Relaxed point defects in CdPb2S3 (P3m1)

Each is one defect in a periodic cell, named by the atoms that it adds and removes. Nearby atoms may have rearranged, and its site needn't be the most stable one. Unless it was free, the lattice is the bulk crystal's, which may come from another functional.

One interstitial Pb atom (Cd12Pb25S36, charge +2), relaxed in r2SCAN+rVV10:
73
Lattice="0 0 9.9877 12.2506 7.0729 0 0 14.1457 0" pbc="T T T"
Cd 0.004 7.201 0.013
Pb 4.151 7.151 0.005
Cd 2.067 10.57 0.004
Cd 6.228 10.551 0.009
Cd 10.177 10.648 0.002
Pb 8.27 14.168 0.009
Cd 3.831 2.284 0.79
S 4.143 11.711 1.503
S 12.209 11.878 1.502
S 8.394 18.989 1.494
S 1.936 8.344 1.566
S 6.349 8.349 1.575
S 10.122 8.409 1.571
S 0.091 11.638 1.567
S 8.19 11.656 1.561
S 10.402 15.472 1.577
S 4.047 4.629 1.661
S 1.929 15.254 1.694
S 5.946 15.344 1.664
Pb 2.051 5.933 3.245
Pb 6.234 5.937 3.25
Pb 10.344 5.972 3.237
Cd 0.07 9.467 3.207
Cd 8.23 9.474 3.207
Pb 8.258 16.576 3.248
Pb 0.004 2.439 3.276
Pb 4.151 9.399 3.258
Pb 2.116 12.922 3.277
Pb 6.165 12.948 3.251
Pb 10.208 13.041 3.254
Cd 4.244 16.558 3.729
S 10.383 17.637 4.849
S 2.189 3.524 4.941
S 0.057 7.231 4.871
S 8.219 7.248 4.862
S 1.999 10.549 4.908
S 6.296 10.581 4.86
S 10.137 10.609 4.909
S 4.162 7.089 4.959
S 0.061 14.179 4.991
S 4.144 14.249 4.965
S 8.223 14.209 4.961
S 6.17 17.706 4.973
Pb 2.071 8.337 6.64
Pb 6.198 8.354 6.649
Pb 4.143 11.744 6.628
Pb 8.248 11.767 6.641
Pb 12.246 11.853 6.607
Pb 8.306 18.939 6.612
Pb 2.048 1.184 6.708
Pb 4.137 4.808 6.699
Pb 10.208 8.289 6.654
Pb 0.034 11.774 6.658
Pb 6.241 15.324 6.71
Pb 10.332 15.353 6.652
S 4.106 2.37 8.318
S 2.003 5.973 8.388
S 6.342 6.056 8.36
S 12.234 9.567 8.423
S 2.171 12.895 8.437
S 6.167 12.899 8.399
S 8.412 16.605 8.358
S 10.141 19.998 8.426
S 0.085 9.462 8.483
S 8.231 9.489 8.482
S 4.15 9.577 8.479
S 10.367 12.955 8.481
Cd 1.622 3.901 9.796
Cd 4.207 13.661 9.842
Pb 6.471 17.878 9.866
Pb 0.005 0.002 9.961
Cd 8.285 7.203 9.981
Cd 10.381 17.718 9.981

One interstitial Pb atom (Cd12Pb25S36, charge +1, atomic moments summing to 0.6 μB), relaxed in r2SCAN+rVV10:
73
Lattice="0 0 9.9877 12.2506 7.0729 0 0 14.1457 0" pbc="T T T"
Pb 4.153 7.107 0.018
Cd 0.012 7.216 0.009
Cd 2.088 10.578 0.008
Cd 6.209 10.557 0.011
Cd 10.155 10.638 0.007
Pb 0.043 14.163 0
Pb 8.275 14.155 0.011
Cd 3.519 2.61 0.693
S 4.147 11.694 1.492
S 12.134 11.919 1.502
S 8.405 18.987 1.49
S 1.942 8.339 1.564
S 6.358 8.357 1.572
S 10.118 8.407 1.571
S 0.098 11.628 1.574
S 8.19 11.666 1.558
S 5.68 15.399 1.604
S 10.399 15.474 1.571
S 4.272 4.791 1.767
S 1.993 15.112 1.769
Pb 0.054 2.406 3.232
Pb 2.093 5.898 3.207
Pb 10.345 5.974 3.247
Cd 0.08 9.451 3.212
Cd 8.233 9.468 3.218
Pb 6.171 12.963 3.24
Pb 8.259 16.575 3.247
Pb 6.281 5.953 3.294
Pb 4.149 9.398 3.262
Pb 2.145 12.865 3.317
Pb 10.22 13.034 3.255
Cd 4.277 16.449 3.664
S 6.295 10.601 4.833
S 10.354 17.628 4.827
S 2.233 3.49 4.895
S 0.077 7.212 4.867
S 8.268 7.26 4.909
S 1.966 10.509 4.921
S 10.144 10.604 4.893
S 8.243 14.21 4.911
S 4.153 7.073 4.971
S 0.089 14.186 5.002
S 4.159 14.207 5.003
S 6.159 17.676 4.966
Pb 0.005 4.772 6.556
Pb 8.294 4.79 6.623
Pb 2.089 8.327 6.643
Pb 8.24 11.766 6.642
Pb 10.352 15.35 6.643
Pb 4.148 4.736 6.709
Pb 6.205 8.335 6.657
Pb 10.213 8.294 6.653
Pb 0.055 11.787 6.678
Pb 4.148 11.752 6.679
Pb 2.103 15.34 6.735
Pb 6.272 15.297 6.72
S 1.961 6.027 8.35
S 4.257 16.432 8.256
S 6.336 6.036 8.359
S 12.155 9.539 8.364
S 6.137 12.88 8.435
S 8.432 16.6 8.369
S 10.149 20 8.425
S 0.08 9.475 8.483
S 8.216 9.497 8.48
S 4.156 9.568 8.471
S 2.209 12.912 8.469
S 10.334 12.963 8.465
Cd 1.441 3.967 9.705
Pb 6.444 17.821 9.901
Cd 8.279 7.188 9.981
Cd 4.219 13.808 9.964
Cd 10.381 17.733 9.987

S in place of one Cd atom (Cd11Pb24S37, charge +2), loosely relaxed in r2SCAN+rVV10:
72
Lattice="0 0 9.9877 12.2506 7.0729 0 0 14.1457 0" pbc="T T T"
Cd 2.007 10.594 0.05
Cd 0 7.109 0.054
Pb 4.087 7.108 0.091
Cd 8.158 7.11 0.056
Pb 12.226 7.061 0.092
Cd 6.155 10.59 0.052
Cd 10.178 10.583 0.051
Pb 8.196 14.133 0.096
Cd 10.237 17.654 0.054
S 0.027 4.685 1.458
S 8.118 4.686 1.453
S 4.071 11.826 1.46
S 2.428 1.402 1.642
S 4.069 4.27 1.592
S 10.037 8.332 1.622
S 1.888 8.352 1.617
S 6.278 8.361 1.614
S 8.176 11.604 1.613
S 10.384 15.404 1.616
S 5.734 15.537 1.595
S 12.237 18.674 1.617
S 4.086 2.361 2.473
Pb 10.206 5.891 3.232
Pb 4.077 9.434 3.238
Pb 10.208 12.959 3.238
Pb 1.979 5.916 3.3
Pb 6.184 5.913 3.293
Cd 0.008 9.437 3.259
Cd 8.173 9.438 3.259
Pb 12.2 9.482 3.31
Pb 2.061 12.899 3.309
Pb 6.113 12.902 3.298
Pb 8.214 16.546 3.294
S 0.028 7.183 4.899
S 8.124 7.181 4.894
S 10.139 10.53 4.909
S 1.937 10.588 4.911
S 6.236 10.578 4.898
S 10.281 17.591 4.89
S 1.97 3.581 5.042
S 6.208 3.584 5.028
S 4.081 7.089 5.009
S 12.224 7.057 5.003
S 4.086 14.066 5.043
S 8.18 14.134 5.012
Pb 2.059 1.193 6.632
Pb 4.085 4.683 6.633
Pb 6.102 15.344 6.636
Pb 2.022 8.292 6.73
Pb 6.135 8.283 6.726
Pb 10.164 8.26 6.722
Pb 8.188 11.746 6.726
Pb 4.079 11.763 6.667
Pb 12.233 11.792 6.669
Pb 10.24 15.324 6.725
Pb 12.232 18.815 6.719
Pb 8.175 18.863 6.676
S 1.947 5.9 8.48
S 6.22 5.9 8.482
S 0.003 9.431 8.537
S 8.17 9.431 8.537
S 12.191 9.508 8.476
S 2.078 12.877 8.476
S 6.085 12.881 8.48
S 4.072 16.495 8.539
S 8.221 16.581 8.482
S 10.254 5.921 8.642
S 4.086 9.375 8.633
S 10.164 12.995 8.63
Cd 1.939 3.594 9.781
Cd 6.216 3.588 9.783
Cd 4.082 14.027 9.781

S in place of one Cd atom (Cd11Pb24S37, charge +1, atomic moments summing to 0.6 μB), loosely relaxed in r2SCAN+rVV10:
72
Lattice="0 0 9.9877 12.2506 7.0729 0 0 14.1457 0" pbc="T T T"
Cd 2.013 10.591 0.045
Cd 6.143 10.58 0.046
Cd 10.179 10.591 0.044
Cd 12.236 14.176 0.046
Pb 4.079 7.097 0.059
Cd 8.155 7.102 0.052
Pb 12.228 7.062 0.079
Pb 8.185 14.132 0.061
Cd 10.229 17.656 0.05
S 4.018 4.499 1.538
S 0.014 4.692 1.469
S 8.132 4.694 1.47
S 4.07 11.811 1.47
S 5.908 15.378 1.541
S 1.878 8.341 1.617
S 6.268 8.342 1.614
S 10.032 8.329 1.624
S 8.162 11.6 1.613
S 10.363 15.404 1.614
S 12.232 18.672 1.62
S 2.438 1.409 1.666
S 4.093 2.367 2.4
Pb 4.076 9.434 3.247
Pb 10.209 12.958 3.246
Pb 1.995 5.887 3.293
Pb 6.159 5.887 3.291
Pb 10.202 5.89 3.252
Cd 8.163 9.431 3.263
Pb 12.227 9.479 3.316
Pb 2.073 12.924 3.316
Pb 6.095 12.931 3.295
Pb 8.18 16.538 3.292
Cd 12.249 16.504 3.262
S 0.005 7.198 4.918
S 8.136 7.187 4.916
S 6.237 10.55 4.916
S 10.136 10.524 4.899
S 1.931 10.589 4.9
S 10.293 17.598 4.912
S 1.988 3.561 5.043
S 6.185 3.57 5.038
S 4.076 7.079 5.01
S 12.235 7.065 5.01
S 4.079 14.088 5.047
S 8.17 14.135 5.011
Pb 4.082 4.672 6.648
Pb 2.068 1.196 6.653
Pb 2.016 8.293 6.719
Pb 6.137 8.274 6.725
Pb 10.17 8.261 6.72
Pb 8.188 11.742 6.715
Pb 4.079 11.76 6.671
Pb 12.228 11.794 6.669
Pb 6.09 15.345 6.652
Pb 10.233 15.328 6.725
Pb 12.235 18.82 6.716
Pb 8.164 18.855 6.68
S 1.93 5.909 8.46
S 6.224 5.878 8.488
S -0.001 9.437 8.54
S 8.171 9.424 8.54
S 12.211 9.517 8.492
S 2.098 12.889 8.491
S 6.083 12.862 8.461
S 8.203 16.595 8.491
S 4.08 2.354 8.556
S 10.243 5.914 8.622
S 4.076 9.442 8.586
S 10.217 12.955 8.587
Cd 1.964 3.621 9.815
Cd 4.118 14.038 9.818
Cd 6.181 3.569 9.864

S in place of one Pb atom (Cd12Pb23S37, charge +2), relaxed in r2SCAN+rVV10:
72
Lattice="0 0 9.9877 12.2506 7.0729 0 0 14.1457 0" pbc="T T T"
Pb 0.006 14.094 0.007
Pb 8.126 14.178 0.005
Cd 2.154 3.455 0.216
Cd 10.097 10.54 0.212
Cd 12.242 14.282 0.216
S 0.013 4.723 1.436
S 8.169 4.717 1.443
S 6.136 8.256 1.439
S 4.086 11.785 1.443
S 6.119 15.323 1.455
S 12.248 18.854 1.453
S 4.146 4.516 1.589
S 10.019 8.286 1.595
S 1.902 8.406 1.594
S 8.104 11.603 1.589
S 2.231 15.354 1.589
S 10.332 15.474 1.586
Pb 6.164 5.882 3.246
Pb 4.094 9.467 3.247
Pb 2.06 12.93 3.24
Pb 6.101 12.971 3.24
Pb 8.15 16.538 3.242
Pb 10.203 20.012 3.239
Pb 0 2.385 3.339
Cd 4.019 2.398 3.313
Pb 2.026 5.882 3.336
Cd 0.002 9.354 3.313
Cd 8.262 9.485 3.325
Pb 10.235 12.949 3.338
S 2.132 3.484 4.903
S 5.994 3.484 4.897
S 0 7.177 4.904
S 8.182 7.22 4.903
S 1.928 10.514 4.895
S 6.258 10.55 4.904
S 10.133 10.564 4.919
S 4.068 14.29 4.899
S 10.33 17.59 4.897
S 4.105 7.084 4.975
S 0.007 14.139 4.979
S 8.166 14.155 4.974
Pb 4.102 4.648 6.625
Pb 1.997 8.298 6.63
Pb 10.155 8.277 6.643
Pb 8.161 11.725 6.64
Pb 2.098 15.352 6.64
Pb 10.262 15.362 6.642
Pb 6.134 8.259 6.71
Pb 0.011 11.767 6.706
Pb 4.082 11.786 6.687
Pb 6.121 15.344 6.709
Pb 8.172 18.853 6.685
S 12.246 11.781 7.508
S 1.625 5.65 8.338
S 0.005 2.788 8.403
S 6.232 5.854 8.447
S 4.102 9.539 8.449
S 10.597 12.746 8.387
S 10.123 19.965 8.449
S 4.061 2.384 8.52
S 0.015 9.396 8.519
S 8.212 9.454 8.524
S 2.122 12.899 8.452
S 6.016 12.929 8.45
S 8.152 16.606 8.453
Cd 6.123 3.547 9.971
Pb 4.15 7.113 9.982
Cd 8.184 7.073 9.976
Cd 2.051 10.599 9.971
Cd 6.135 10.62 9.974
Cd 4.076 14.144 9.977
Cd 10.207 17.676 9.975

S in place of one Pb atom (Cd12Pb23S37, charge +1, atomic moments summing to 0.7 μB), relaxed in r2SCAN+rVV10:
72
Lattice="0 0 9.9877 12.2506 7.0729 0 0 14.1457 0" pbc="T T T"
Cd 8.172 7.076 0.001
Cd 2.035 10.611 0.002
Cd 4.084 14.148 0.002
Pb 8.132 14.184 0.005
Cd 10.222 17.678 0.008
Cd 2.043 3.411 0.092
Pb 12.249 7.08 0.066
Cd 10.21 10.495 0.092
Cd 0.007 7.221 0.218
S 0.012 4.729 1.431
S 6.124 8.244 1.435
S 4.095 11.777 1.448
S 8.158 18.853 1.447
S 4.083 4.485 1.547
S 6.123 15.336 1.46
S 1.974 8.34 1.57
S 9.996 8.274 1.621
S 8.169 11.555 1.557
S 2.258 15.355 1.611
S 10.288 15.416 1.569
S 12.245 18.596 1.615
Pb 6.146 5.891 3.227
Pb 4.105 9.458 3.25
Pb 6.12 12.971 3.227
Pb 8.152 16.531 3.25
Pb 0.007 2.406 3.343
Cd 3.98 2.425 3.329
Pb 2.027 5.89 3.295
Cd 0.008 9.473 3.252
Cd 8.297 9.507 3.346
Pb 2.061 12.947 3.256
Pb 10.239 12.958 3.297
Pb 10.198 20.028 3.254
S 0.006 7.335 4.768
S 2.103 3.499 4.927
S 5.977 3.48 4.897
S 8.161 7.197 4.868
S 1.98 10.546 4.932
S 6.274 10.549 4.897
S 10.164 10.58 4.937
S 4.088 14.267 4.866
S 4.094 7.077 4.984
S 0.001 14.136 4.984
S 8.179 14.151 4.981
S 10.281 17.619 4.952
Pb 4.091 4.654 6.637
Pb 1.996 8.291 6.632
Pb 8.163 11.728 6.642
Pb 10.263 15.368 6.637
Pb 2.019 1.254 6.725
Pb 8.185 4.733 6.687
Pb 6.152 8.252 6.703
Pb 10.231 8.323 6.724
Pb 0.01 11.779 6.728
Pb 4.067 11.806 6.694
Pb 6.099 15.329 6.701
S 12.224 12.148 7.286
S 1.609 5.71 8.332
S 6.239 5.838 8.442
S 4.086 9.531 8.439
S 10.603 12.783 8.375
S 8.172 16.607 8.438
S 4.078 2.365 8.51
S 0.018 9.401 8.521
S 8.191 9.439 8.515
S 2.117 12.906 8.478
S 6.013 12.911 8.455
S 10.135 19.972 8.474
S 0.004 2.307 8.589
Cd 6.106 3.553 9.978
Pb 4.123 7.101 9.983
Cd 6.151 10.615 9.987

Cd in place of one S atom (Cd13Pb24S35, charge +2), relaxed in r2SCAN+rVV10:
72
Lattice="0 0 9.9877 12.2506 7.0729 0 0 14.1457 0" pbc="T T T"
Pb 4.09 7.067 0.02
Cd 8.196 7.121 0.019
Cd 2.014 10.548 0.018
Cd 6.154 10.548 0.014
Cd 10.146 10.606 0.015
Pb 0.002 14.144 0.021
Pb 8.169 14.149 0.018
Cd 12.218 14.197 0.013
Cd 10.268 17.676 0.016
Cd 1.735 3.704 0.123
Cd 4.082 13.792 0.123
Cd 6.423 17.847 0.131
S 4.085 4.464 1.415
S 5.912 15.447 1.423
S 2.275 15.457 1.417
S 4.082 11.645 1.541
S 12.126 11.852 1.541
S 8.279 18.919 1.537
S 1.876 8.303 1.594
S 6.295 8.31 1.587
S 10.075 8.357 1.601
S 0.028 11.615 1.595
S 8.132 11.615 1.59
S 10.348 15.437 1.589
Cd 4.088 2.36 3.181
Pb 2.009 5.9 3.248
Cd 0 9.428 3.239
Cd 8.166 9.429 3.239
Pb 2.05 12.912 3.25
Pb 6.117 12.926 3.249
Pb 6.158 5.896 3.257
Pb 4.083 9.363 3.293
Pb 12.212 9.459 3.253
Pb 10.151 12.997 3.29
Pb 8.19 16.524 3.258
Pb 10.261 20.066 3.304
S 2.169 3.455 4.903
S 0.019 7.182 4.887
S 8.148 7.18 4.877
S 10.119 10.535 4.884
S 1.935 10.564 4.884
S 6.233 10.562 4.885
S 4.08 14.289 4.906
S 5.995 17.603 4.883
S 10.299 17.606 4.876
S 4.085 6.989 5.063
S 0.063 14.177 5.058
S 8.097 14.181 5.066
Pb 4.089 4.668 6.644
Pb 2.071 15.337 6.644
Pb 6.094 15.347 6.647
Pb 2.01 8.274 6.716
Pb 6.156 8.272 6.722
Pb 10.172 8.269 6.714
Pb 8.172 11.741 6.711
Pb 4.078 11.764 6.671
Pb 12.235 11.78 6.672
Pb 10.241 15.339 6.72
Pb 12.247 18.811 6.71
Pb 8.177 18.857 6.674
S 1.915 5.841 8.47
S 6.242 5.85 8.46
S 0.005 9.435 8.525
S 8.177 9.426 8.524
S 4.09 9.538 8.459
S 12.22 9.547 8.471
S 2.134 12.877 8.471
S 6.02 12.88 8.472
S 10.309 12.912 8.459
S 8.193 16.617 8.461
S 10.102 19.974 8.466
Cd 4.058 16.485 8.982

Cd in place of one S atom (Cd13Pb24S35, charge +4), relaxed in r2SCAN+rVV10:
72
Lattice="0 0 9.9877 12.2506 7.0729 0 0 14.1457 0" pbc="T T T"
Cd 8.226 7.173 0.024
Cd 1.984 10.503 0.04
Cd 6.186 10.55 0.034
Cd 10.211 10.599 0.045
Cd 12.247 14.148 0.046
Cd 10.291 17.676 0.035
Cd 2.105 3.481 0.074
Pb 4.1 7.112 0.066
Pb 8.149 14.149 0.109
Pb 12.239 21.204 0.081
Cd 5.16 15.838 1.236
S 0.06 4.684 1.479
S 4.1 11.717 1.483
S 8.25 18.906 1.499
S 1.88 8.299 1.616
S 6.309 8.326 1.605
S 10.092 8.361 1.62
S 0.046 11.586 1.612
S 8.162 11.627 1.595
S 10.334 15.408 1.577
S 4.329 4.264 1.663
S 2.496 15.333 1.651
Pb 10.234 5.919 3.248
Pb 4.074 9.398 3.24
Cd 8.198 9.439 3.248
Pb 10.238 12.942 3.241
Pb 6.136 13.003 3.17
Pb 8.115 16.462 3.173
Pb 2.016 5.92 3.283
Pb 6.199 5.901 3.286
Pb 12.234 9.445 3.273
Pb 2.066 12.911 3.287
Cd 12.239 16.486 3.253
Cd 3.904 2.474 3.769
S 10.122 17.495 4.74
S 6.234 10.726 4.767
S 0.032 7.149 4.89
S 8.205 7.228 4.937
S 1.929 10.499 4.925
S 10.177 10.542 4.882
S 8.182 14.139 4.945
S 4.14 14.237 4.965
S 6.113 17.632 4.978
S 2.01 3.566 5.093
S 4.111 7.034 5.054
S 0.068 14.145 5.07
Pb 8.223 4.755 6.648
Pb 6.173 8.371 6.635
Pb 4.07 11.711 6.629
Pb 12.176 18.752 6.622
Pb 2.031 8.247 6.741
Pb 10.227 8.269 6.731
Pb 8.195 11.765 6.667
Pb 6.17 15.319 6.736
Pb 10.221 15.319 6.705
Pb 4.105 4.744 6.768
Pb 12.201 11.812 6.815
Pb 2.013 15.306 6.766
S 6.269 6.047 8.364
S 1.962 12.753 8.356
S 0.055 2.455 8.531
S 1.998 5.791 8.524
S 4.079 9.479 8.531
S 8.203 9.473 8.523
S 6.05 12.853 8.452
S 12.235 16.45 8.517
S 8.217 16.631 8.521
S 10.191 20.024 8.541
S 10.164 12.985 8.601
S 4.275 16.406 8.681
Cd 3.878 13.718 9.738
Cd 6.377 3.931 9.786

Cd in place of one S atom (Cd13Pb24S35, charge -2), loosely relaxed in r2SCAN+rVV10:
72
Lattice="0 0 9.9877 12.2506 7.0729 0 0 14.1457 0" pbc="T T T"
Cd 2.067 3.522 0.028
Pb 4.072 7.067 0.046
Cd 8.193 7.125 0.015
Pb 12.189 7.08 0.02
Cd 2.026 10.55 0.001
Cd 6.132 10.573 0.011
Cd 10.189 10.627 0.013
Cd 3.904 14.024 0.012
Cd 12.245 14.144 -0.001
Cd 6.273 3.636 0.095
Pb 8.131 14.202 0.15
S 2 1.205 1.536
S 8.395 4.856 1.52
S 4.04 11.696 1.469
S 12.223 11.79 1.463
S 3.918 4.734 1.571
S 1.89 8.323 1.586
S 6.267 8.327 1.604
S 10.059 8.371 1.597
S 0.039 11.611 1.587
S 8.16 11.577 1.581
S 10.404 15.439 1.566
Cd 5.861 15.535 1.569
Pb 6.114 13.04 3.117
Pb 8.187 16.531 3.114
Pb 6.13 5.808 3.231
Pb 2.026 5.882 3.241
Cd 0.035 9.435 3.249
Cd 3.996 2.348 3.288
Pb 4.105 9.434 3.276
Cd 8.146 9.439 3.258
Pb 12.229 9.446 3.257
Pb 2.087 12.977 3.284
Pb 10.203 12.974 3.266
Pb 10.273 20.073 3.268
S 10.297 17.591 4.828
S 2.171 3.458 4.914
S 8.157 7.202 4.865
S 1.945 10.547 4.904
S 6.226 10.514 4.948
S 10.073 10.576 4.894
S 12.239 14.285 4.891
S 6.058 17.614 4.944
S 4.112 6.995 5.004
S 8.143 14.155 5.015
S 0.075 14.184 5.07
S 4.08 14.173 5.078
Pb 4.134 4.642 6.733
Pb 2.031 8.249 6.693
Pb 6.163 8.26 6.693
Pb 10.189 8.27 6.695
Pb 4.098 11.78 6.668
Pb 8.146 11.792 6.703
Pb 12.246 11.78 6.693
Pb 10.21 15.319 6.706
Pb 8.139 18.817 6.664
Pb 12.212 18.818 6.66
Pb 2.113 15.336 6.772
Pb 6.128 15.33 6.752
S 1.937 5.832 8.446
S 10.094 5.827 8.39
S 10.329 12.893 8.434
S 8.314 16.616 8.375
S 6.25 5.807 8.519
S 0.038 9.419 8.509
S 8.179 9.411 8.546
S 4.088 9.528 8.457
S 12.228 9.552 8.483
S 2.083 12.854 8.455
S 5.992 12.906 8.521
S 4.089 16.419 8.642
Cd 10.271 17.687 9.979

Cd in place of one S atom (Cd13Pb24S35, charge -4), relaxed in r2SCAN+rVV10:
72
Lattice="0 0 9.9877 12.2506 7.0729 0 0 14.1457 0" pbc="T T T"
Pb 4.093 7.019 0.009
Cd 8.205 7.113 0.034
Cd 2.026 10.559 0.021
Cd 6.143 10.56 0.026
Cd 10.16 10.616 0.019
Pb 0.059 14.178 0.007
Pb 8.125 14.18 0.011
Cd 12.217 14.187 0.028
Cd 10.261 17.693 0.032
S 0.008 4.704 1.399
S 4.08 11.784 1.41
S 8.106 18.824 1.362
S 10.029 8.308 1.572
S 1.893 8.354 1.576
S 6.266 8.366 1.571
S 8.184 11.605 1.57
S 10.384 15.39 1.569
S 12.211 18.678 1.571
S 4.09 4.644 1.732
S 6.073 15.364 1.737
S 2.098 1.21 1.78
Cd 4.087 2.359 3.197
Pb 0.025 2.347 3.267
Pb 2.075 5.859 3.275
Pb 6.109 5.853 3.264
Pb 10.193 5.884 3.251
Cd 0.01 9.428 3.264
Pb 4.085 9.434 3.268
Cd 8.168 9.44 3.263
Pb 2.043 12.995 3.269
Pb 6.119 13.011 3.277
Pb 10.218 12.962 3.265
Pb 8.127 16.509 3.267
S 2.115 3.466 4.886
S 12.18 7.034 4.883
S 4.083 7.099 4.933
S 0.004 7.2 4.903
S 8.166 7.186 4.904
S 1.926 10.541 4.892
S 6.237 10.549 4.907
S 10.089 10.542 4.887
S 8.206 14.125 4.924
S 4.067 14.234 4.887
S 6.028 17.62 4.889
S 10.311 17.625 4.907
Pb 8.195 4.73 6.686
Pb 2.034 8.258 6.69
Pb 6.144 8.252 6.674
Pb 10.183 8.271 6.679
Pb 0.008 11.754 6.681
Pb 4.091 11.771 6.694
Pb 8.17 11.772 6.694
Pb 12.241 11.802 6.696
Pb 10.226 15.338 6.677
Pb 4.07 4.478 6.829
Pb 2.22 15.422 6.812
Pb 5.924 15.42 6.831
S 1.829 6.03 8.426
S 12.051 9.532 8.428
S 2.032 12.745 8.431
S 6.139 12.726 8.421
S 8.405 16.615 8.447
S 10.147 5.858 8.457
S 6.347 6.045 8.452
S 0.027 9.425 8.481
S 4.091 9.501 8.458
S 8.17 9.453 8.481
S 10.276 12.935 8.454
Cd 4.056 16.478 8.785
Cd 6.209 3.586 9.819
Cd 1.952 3.592 9.925
Cd 4.084 14.033 9.946

Cd in place of one S atom (Cd13Pb24S35, charge +1, atomic moments summing to 0.5 μB), relaxed in r2SCAN+rVV10:
72
Lattice="0 0 9.9877 12.2506 7.0729 0 0 14.1457 0" pbc="T T T"
Pb 4.089 7.059 0.016
Cd 8.201 7.132 0.02
Cd 2.017 10.55 0.018
Cd 6.147 10.569 0.007
Cd 10.152 10.61 0.022
Pb 0 14.138 0.025
Pb 8.157 14.151 0.015
Cd 12.222 14.177 0.016
Cd 10.273 17.672 0.015
Cd 1.774 3.635 0.144
Cd 4.04 13.88 0.096
Cd 6.402 17.832 0.133
S 4.093 4.449 1.427
S 8.289 4.789 1.514
S 4.077 11.696 1.505
S 12.146 11.845 1.525
S 5.971 15.475 1.493
S 2.133 1.297 1.609
S 1.872 8.301 1.58
S 6.298 8.326 1.57
S 10.074 8.361 1.604
S 0.025 11.617 1.598
S 8.13 11.622 1.584
S 10.354 15.435 1.58
Cd 4.084 2.359 3.199
Pb 6.141 5.903 3.249
Cd 0 9.426 3.235
Cd 8.167 9.437 3.236
Pb 6.117 12.945 3.246
Pb 8.176 16.514 3.241
Pb 2.027 5.896 3.258
Pb 4.082 9.374 3.28
Pb 12.233 9.45 3.269
Pb 2.05 12.933 3.254
Pb 10.154 12.981 3.287
Pb 10.262 20.06 3.303
S 2.161 3.459 4.911
S 6.011 3.471 4.853
S 0.017 7.173 4.891
S 8.148 7.183 4.877
S 1.943 10.524 4.898
S 6.224 10.567 4.887
S 10.072 10.567 4.912
S 4.081 14.286 4.908
S 10.307 17.612 4.885
S 4.098 7.019 5.02
S 8.112 14.183 5.039
S 0.073 14.184 5.066
Pb 6.096 15.386 6.639
Pb 4.123 4.611 6.698
Pb 2.027 8.25 6.702
Pb 6.145 8.266 6.708
Pb 10.168 8.284 6.704
Pb 0.007 11.723 6.706
Pb 4.078 11.777 6.682
Pb 8.158 11.757 6.713
Pb 12.242 11.774 6.673
Pb 2.069 15.328 6.662
Pb 10.241 15.341 6.709
Pb 8.178 18.86 6.67
S 1.937 5.794 8.484
S 10.101 5.83 8.46
S 6.248 5.857 8.467
S 0.012 9.418 8.518
S 8.18 9.432 8.516
S 4.092 9.533 8.461
S 12.226 9.533 8.476
S 2.082 12.855 8.452
S 6.032 12.892 8.455
S 10.312 12.914 8.463
S 8.189 16.618 8.458
Cd 4.08 16.428 8.865

Cd in place of one S atom (Cd13Pb24S35, charge +3, atomic moments summing to 0.7 μB), relaxed in r2SCAN+rVV10:
72
Lattice="0 0 9.9877 12.2506 7.0729 0 0 14.1457 0" pbc="T T T"
Cd 8.223 7.165 0.026
Cd 1.992 10.506 0.034
Cd 6.18 10.555 0.036
Cd 10.206 10.602 0.044
Cd 12.247 14.149 0.045
Cd 10.285 17.67 0.032
Cd 2.1 3.485 0.072
Pb 4.101 7.106 0.065
Pb 8.156 14.153 0.104
Pb 12.243 21.207 0.067
Cd 5.268 15.794 1.277
S 0.047 4.685 1.478
S 4.093 11.712 1.482
S 8.237 18.899 1.48
S 4.262 4.315 1.638
S 1.888 8.295 1.608
S 6.314 8.325 1.604
S 10.091 8.355 1.612
S 0.042 11.588 1.607
S 8.162 11.623 1.595
S 2.462 15.348 1.629
S 10.351 15.412 1.587
Cd 8.198 9.439 3.248
Pb 10.234 12.943 3.247
Pb 6.145 12.993 3.192
Pb 8.137 16.472 3.193
Pb 2.026 5.91 3.274
Pb 6.181 5.894 3.28
Pb 10.234 5.919 3.256
Cd 0.003 9.412 3.251
Pb 4.074 9.396 3.252
Pb 12.237 9.442 3.271
Pb 2.072 12.925 3.279
Cd 3.916 2.477 3.72
S 6.234 10.683 4.8
S 10.178 17.537 4.79
S 0.031 7.168 4.888
S 8.197 7.221 4.927
S 1.944 10.512 4.923
S 10.158 10.535 4.886
S 4.108 7.03 5.043
S 8.185 14.138 4.957
S 4.119 14.25 4.965
S 6.084 17.626 4.969
S 2.02 3.552 5.074
S 0.054 14.141 5.051
Pb 6.17 8.357 6.646
Pb 4.074 11.715 6.638
Pb 12.182 18.762 6.63
Pb 8.222 4.752 6.655
Pb 2.033 8.249 6.733
Pb 10.224 8.269 6.727
Pb 8.197 11.765 6.677
Pb 6.157 15.322 6.746
Pb 10.227 15.311 6.704
Pb 4.104 4.728 6.777
Pb 12.2 11.809 6.803
Pb 2.025 15.31 6.773
S 6.262 6.021 8.379
S 1.986 12.778 8.372
S 0.04 2.463 8.526
S 1.981 5.802 8.521
S 4.084 9.492 8.522
S 8.202 9.467 8.523
S 6.043 12.862 8.468
S 12.243 16.458 8.518
S 8.215 16.627 8.501
S 10.173 20.009 8.519
S 10.193 12.975 8.585
S 4.236 16.421 8.666
Cd 6.355 3.895 9.802
Cd 3.887 13.748 9.771
